Relaxed surfaces of KLaP2S6 (P21/c)

Miller indices refer to the conventional cell with roughly a = 11.9 Å, b = 7.5 Å, c = 11.3 Å, beta = 109.9°. A slab's termination, or an adsorbate's site, needn't be the most stable one. Unless it was free, the lattice is the bulk crystal's, which may come from another functional.

A (100) slab (4 K, 4 La, 8 P and 24 S atoms), relaxed in r2SCAN+rVV10:
40
Lattice="7.5271 0 0 0 11.3918 0 0 0 24.3978" pbc="T T F"
S 3.95 3.74 7.843
S 7.341 9.436 7.843
S 5.274 0.512 7.98
S 6.017 6.208 7.98
K 0.723 3.78 8.192
K 3.041 9.476 8.192
P 4.638 2.189 8.885
P 6.653 7.885 8.885
S 1.569 0.761 9.049
S 2.195 6.457 9.049
P 2.985 1.574 10.238
S 6.057 2.772 10.222
P 0.778 7.27 10.238
S 5.233 8.468 10.222
La 4.593 5.371 10.496
La 6.698 11.067 10.496
S 2.35 3.261 11.177
S 1.413 8.957 11.177
S 3.842 0.268 11.552
S 7.448 5.964 11.552
S 0.079 1.352 12.845
S 3.685 7.048 12.845
S 5.177 4.055 13.221
S 6.114 9.751 13.221
La 2.934 1.946 13.901
La 0.829 7.641 13.901
P 6.749 0.046 14.16
S 1.47 4.544 14.176
P 4.542 5.742 14.16
S 2.294 10.24 14.176
S 5.332 0.859 15.349
S 5.958 6.555 15.349
P 2.889 5.128 15.513
P 0.874 10.824 15.513
K 6.804 3.536 16.206
K 4.486 9.232 16.206
S 1.51 1.108 16.418
S 2.253 6.804 16.418
S 3.578 3.576 16.554
S 0.186 9.272 16.554
